Relaxed point defects in Ag2CuPS4 (I-4)

Each is one defect in a periodic cell, named by the atoms that it adds and removes. Nearby atoms may have rearranged, and its site needn't be the most stable one. Unless it was free, the lattice is the bulk crystal's, which may come from another functional.

One interstitial Fe atom (Ag12Cu6FeP6S24, charge -3, atomic moments summing to 1.1 μB), loosely relaxed in r2SCAN:
49
Lattice="-8.4654 2.8218 -5.0049 -2.8218 8.4654 5.0049 2.8218 8.4654 -5.0049" pbc="T T T"
Ag -6.16 14.016 -7.496
Ag -5.608 8.47 -7.327
S -7.213 6.648 -6.612
S -4.222 10.374 -6.311
S -7.389 12.308 -6.094
Ag -8.336 14.513 -5.089
Cu -5.845 5.719 -5.038
Ag -2.912 8.797 -4.904
Cu -5.684 11.334 -4.904
Ag -2.996 14.414 -4.782
Cu -4.77 16.527 -4.538
S -4.6 7.188 -3.79
S -6.846 9.733 -3.755
S -7.033 4.438 -3.554
S -4.629 12.861 -3.565
S -6.592 15.539 -3.646
S 1.23 7.325 -3.549
S -1.172 9.876 -3.483
P -5.754 3.075 -2.568
P -5.709 8.422 -2.615
Ag -8.711 11.31 -2.616
P -0.085 8.444 -2.471
P -5.758 14.123 -2.374
Ag -2.455 4.675 -2.331
Ag -2.949 11.348 -2.296
Ag -2.771 16.281 -2.257
S -1.445 7.208 -1.555
S -7.064 7.294 -1.544
S -1.257 13.215 -1.501
S -9.779 9.366 -1.369
S -4.489 9.511 -1.374
S -7.151 13.003 -1.346
S -4.634 4.145 -1.086
S -4.626 15.166 -1.006
S -1.575 1.122 -0.708
Ag 0.071 5.578 -0.301
Cu -2.722 8.549 -0.263
Ag -10.66 11.339 -0.311
Cu -2.951 2.848 -0.222
Cu -2.488 14.565 -0.164
Ag -5.68 11.562 0.078
S -3.549 12.738 0.71
S -1.56 10.074 0.936
S -1.741 4.363 1.113
S -3.713 7.061 1.187
S -6.627 9.723 1.423
P -2.966 11.22 2.039
P -2.681 5.728 2.328
Fe -4.814 10.43 2.409

One interstitial Fe atom (Ag12Cu6FeP6S24, charge -1, atomic moments summing to 4.5 μB), loosely relaxed in r2SCAN:
49
Lattice="-8.4654 2.8218 -5.0049 -2.8218 8.4654 5.0049 2.8218 8.4654 -5.0049" pbc="T T T"
Ag -5.897 8.62 -7.662
P -2.853 11.22 -7.56
S -6.857 12.472 -6.594
S -4.202 10.056 -6.506
S -6.91 6.756 -6.362
Ag -8.125 8.551 -5.219
Cu -5.461 11.355 -5.112
Cu -5.45 5.753 -4.984
Ag -2.728 8.599 -5.019
Ag -8.152 13.732 -4.98
Ag -2.994 14.456 -4.809
S 1.011 7.383 -4.01
S -6.62 4.077 -3.858
S -6.52 9.821 -3.747
S -6.619 15.344 -3.735
S -4.374 7.217 -3.595
S -1.115 9.968 -3.596
S -4.418 12.767 -3.642
S -1.86 4.71 -3.076
Ag -8.359 5.776 -2.937
P 0.122 8.629 -2.633
Ag -2.767 16.647 -2.608
P -5.567 8.497 -2.514
Ag -8.23 11.1 -2.457
P -5.56 14.093 -2.507
Ag -2.83 11.354 -2.157
Ag -3.444 6.075 -1.478
S -6.987 7.404 -1.48
S -9.912 9.466 -1.453
S -1.53 1.654 -1.431
S -1.016 7.447 -1.44
S -6.871 13.016 -1.335
S -4.323 15.186 -1.267
S -4.386 9.538 -1.162
S -4.665 3.799 -1.131
S -1.663 12.715 -0.436
Cu -2.605 8.457 -0.199
Cu -2.86 2.841 -0.084
Cu -8.446 8.479 -0.035
Ag -5.578 11.455 0.095
Cu -3.205 14.063 0.478
S -1.544 4.448 0.886
S -3.712 6.913 1.135
S -1.435 9.599 1.32
S -7.332 9.961 1.299
Fe -1.695 11.77 1.576
P -3.865 11.285 1.953
P -2.718 5.442 2.341
Ag -2.686 8.482 4.738

One interstitial Fe atom (Ag12Cu6FeP6S24, charge +1, atomic moments summing to 2.9 μB), loosely relaxed in r2SCAN:
49
Lattice="-8.4654 2.8218 -5.0049 -2.8218 8.4654 5.0049 2.8218 8.4654 -5.0049" pbc="T T T"
Ag -5.507 9.045 -7.829
S -6.886 12.111 -6.619
S -7.157 6.686 -6.469
S -4.007 10.193 -6.21
Ag -7.696 14.142 -5.78
Cu -5.734 5.655 -4.994
Ag -8.358 8.34 -5.025
Cu -5.734 16.943 -4.966
Ag -2.731 8.382 -4.938
Cu -5.628 11.182 -4.93
Cu -0.104 11.227 -4.929
Ag -2.784 14.119 -4.928
Ag -8.452 19.622 -4.922
S 0.844 7.116 -3.875
S -6.741 4.079 -3.688
S -4.636 7.203 -3.717
S -4.641 12.85 -3.726
S -6.871 15.42 -3.681
S -6.804 9.765 -3.645
S -1.198 9.811 -3.544
Ag -8.323 5.874 -2.685
Ag -8.557 11.43 -2.62
P -5.616 2.845 -2.458
P -0.049 8.428 -2.545
P -5.673 8.492 -2.48
P -5.728 14.067 -2.469
Ag -2.944 5.857 -2.367
Ag -2.929 16.938 -2.399
Ag -2.917 11.516 -2.33
S -9.913 9.618 -1.37
S -4.333 3.94 -1.275
S -4.336 9.563 -1.325
S -7.012 12.992 -1.29
S -4.385 15.095 -1.289
S -1.344 1.655 -1.153
S -6.92 7.412 -1.229
S -1.226 7.37 -1.219
S -1.212 12.953 -1.041
Cu -2.817 8.467 -0.014
Ag -5.695 11.214 -0.023
Cu -3.016 13.806 0.052
Fe -0.769 12.281 1.141
S -1.834 10.126 1.229
S -1.8 4.395 1.262
S -3.933 7.008 1.386
S -7.409 9.974 1.353
S -4.157 12.529 1.491
P -2.789 5.721 2.505
P -2.996 11.214 2.577

One interstitial Fe atom (Ag12Cu6FeP6S24, charge +3, atomic moments summing to 1.2 μB), loosely relaxed in r2SCAN:
49
Lattice="-8.4654 2.8218 -5.0049 -2.8218 8.4654 5.0049 2.8218 8.4654 -5.0049" pbc="T T T"
Ag -5.627 11.199 -9.909
Ag -5.627 8.443 -7.583
S -4.165 10.189 -6.401
S -7.124 12.403 -6.374
S -7.139 6.76 -6.31
Cu -5.582 5.615 -5.074
Cu -5.63 11.309 -5.057
Ag -2.824 8.651 -4.971
Cu 0.024 11.208 -4.97
Ag -8.405 8.435 -4.925
Fe -2.798 5.548 -4.585
S -4.509 7.166 -3.806
S -4.501 12.862 -3.836
S -6.765 15.38 -3.808
S -6.683 4.105 -3.735
S 1.047 7.139 -3.681
S -6.68 9.801 -3.678
S -1.084 9.779 -3.632
P -5.629 14.111 -2.702
Ag -8.477 5.66 -2.621
P -5.648 2.79 -2.547
P -5.622 8.471 -2.505
P 0.006 8.456 -2.487
Ag -8.443 11.306 -2.493
Ag -2.889 11.338 -2.537
P -0.046 14.117 -2.513
Ag -2.833 16.976 -2.466
Ag -2.815 5.705 -1.925
S -6.948 7.364 -1.396
S -10.023 9.568 -1.35
S -4.335 3.804 -1.293
S -4.297 9.543 -1.334
S -6.809 13.004 -1.307
S -1.327 13.01 -1.333
S -4.463 15.162 -1.263
S -1.243 1.694 -1.244
S -1.224 7.45 -1.172
Ag -5.527 5.702 -0.193
Cu -8.497 8.47 -0.098
Ag -0.044 11.228 -0.082
Cu -2.837 14.101 -0.022
Cu -2.869 8.504 0.108
Ag -5.63 11.103 0.09
S -3.943 12.556 1.224
S -1.788 4.39 1.273
S -3.996 6.963 1.346
S -7.411 9.89 1.309
S -1.706 9.996 1.372
P -2.805 11.274 2.574
